Relaxed surfaces of GdTe2Li (P3m1)

Miller indices refer to the conventional cell with roughly a = 4.4 Å, c = 7.3 Å. A slab's termination, or an adsorbate's site, needn't be the most stable one. Unless it was free, the lattice is the bulk crystal's, which may come from another functional.

A (01-12) slab (6 Gd, 6 Li and 12 Te atoms, net moment 42 μB), relaxed in r2SCAN with the first 8 atoms held:
24
Lattice="4.4457 0 0 0 10.7622 0 0 0 29.5755" pbc="T T F"
Te 2.223 7.671 13.07
Gd 0 5.589 13.365
Li 0 1.58 13.797
Te 2.223 3.355 13.816
Te 0 10.426 15.759
Gd 2.223 8.344 16.055
Li 2.223 4.335 16.487
Te 0 6.11 16.506
Te 2.223 2.079 7.691
Gd 0 0.085 8.249
Te 2.223 8.657 8.322
Li 0 7.092 8.757
Te 0 4.903 10.362
Gd 2.223 2.839 10.654
Li 2.223 9.507 11.03
Te 0 0.58 11.213
Te 2.223 2.376 18.342
Gd 0 0.295 18.761
Te 2.223 8.823 19.205
Li 0 6.911 19.328
Gd 2.223 3.206 21.223
Te 0 5.19 21.441
Li 2.223 10.108 21.674
Te 0 0.948 21.86

A (11-20) slab (6 Gd, 6 Li and 12 Te atoms, net moment 42 μB), relaxed in r2SCAN:
24
Lattice="7.5187 0 0 0 7.7002 0 0 0 26.4943" pbc="T T F"
Te 1.618 5.333 7.433
Te 5.835 2.472 7.681
Gd 0.091 0.08 8.05
Li 4.137 4.63 8.183
Gd 0.166 3.933 9.707
Li 4.633 1.304 9.86
Te 1.882 1.376 9.997
Te 5.734 6.412 9.968
Te 5.834 2.612 12.107
Te 1.834 5.174 12.057
Gd 0.18 0.044 12.243
Li 4.565 5.141 12.265
Li 4.565 1.291 14.229
Gd 0.18 3.894 14.252
Te 1.834 1.324 14.437
Te 5.834 6.463 14.388
Te 5.734 2.562 16.526
Te 1.882 5.226 16.497
Li 4.633 5.154 16.635
Gd 0.166 0.083 16.787
Li 4.137 0.78 18.312
Gd 0.091 3.93 18.444
Te 5.835 6.322 18.814
Te 1.618 1.483 19.062

A (01-13) slab (6 Gd, 6 Li and 12 Te atoms, net moment 42 μB), relaxed in r2SCAN with the first 10 atoms held:
24
Lattice="4.4457 0 0 -2.2229 13.7819 0 0 0 27.7844" pbc="T T F"
Li 0 13.223 11.693
Te 2.223 8.5 11.891
Gd 0 6.515 12.587
Te 2.223 4.412 13.466
Li 0 2.668 13.793
Te 0 11.727 13.991
Gd 2.223 9.742 14.688
Te 0 7.639 15.566
Li 2.223 5.895 15.894
Te 0 1.172 16.092
Te 2.223 1.96 7.716
Gd 0 0.139 8.685
Te 0 11.791 9.235
Te 0 5.349 9.81
Li 2.223 10.325 9.86
Gd 2.223 3.386 10.413
Te 0 1.23 11.479
Gd 0 13.003 16.788
Li 0 9.199 17.775
Te 2.223 10.873 17.78
Te 2.223 4.622 18.417
Gd 0 2.65 18.687
Te 2.223 0.529 19.736
Li 2.223 12.79 19.804

A (01-11) slab (5 Gd, 5 Li and 10 Te atoms, net moment 35 μB), relaxed in r2SCAN with the first 7 atoms held:
20
Lattice="4.4457 0 0 -2.2229 8.4471 0 0 0 30.3378" pbc="T T F"
Gd 2.223 1.856 11.984
Te 0 3.924 12.367
Li 2.223 8.12 14.544
Te 2.223 1.35 15.127
Gd 0 3.611 15.411
Te 2.223 5.679 15.794
Li 2.223 1.428 17.971
Te 0 6.267 8.224
Li 2.223 4.657 8.498
Te 2.223 1.989 8.805
Gd 2.223 8.343 8.796
Li 0 6.32 11.098
Te 2.223 7.987 11.744
Te 0 3.058 18.48
Gd 2.223 5.299 18.907
Te 0 7.397 19.047
Li 0 3.118 21.708
Te 2.223 4.923 21.95
Gd 0 7.239 22.074
Te 0 0.635 22.811

A (0001) slab (8 Gd, 8 Li and 16 Te atoms, net moment 56 μB), relaxed in r2SCAN with the first 16 atoms held:
32
Lattice="8.8915 0 0 -4.4457 7.7002 0 0 0 30.4173" pbc="T T F"
Te 0 2.567 12.466
Te 4.446 2.567 12.466
Te -2.223 6.417 12.466
Te 2.223 6.417 12.466
Li 0 2.567 15.209
Li 4.446 2.567 15.209
Li -2.223 6.417 15.209
Li 2.223 6.417 15.209
Te 2.223 1.283 16.435
Te 6.669 1.283 16.435
Te 0 5.133 16.435
Te 4.446 5.133 16.435
Gd 0 0 18.318
Gd 4.446 0 18.318
Gd -2.223 3.85 18.318
Gd 2.223 3.85 18.318
Li 0 2.515 8.099
Li -2.268 6.443 8.099
Li 2.268 6.443 8.099
Te 0 5.133 8.849
Te 2.244 1.295 8.911
Te 6.648 1.295 8.911
Te 4.446 5.109 8.911
Gd 0 0 10.808
Gd 4.446 0.02 10.829
Gd 2.24 3.84 10.829
Gd 6.651 3.84 10.829
Te 0 2.574 19.97
Te 4.446 2.567 19.966
Te -2.217 6.413 19.97
Te 2.217 6.413 19.97
Li 4.446 2.567 22.443
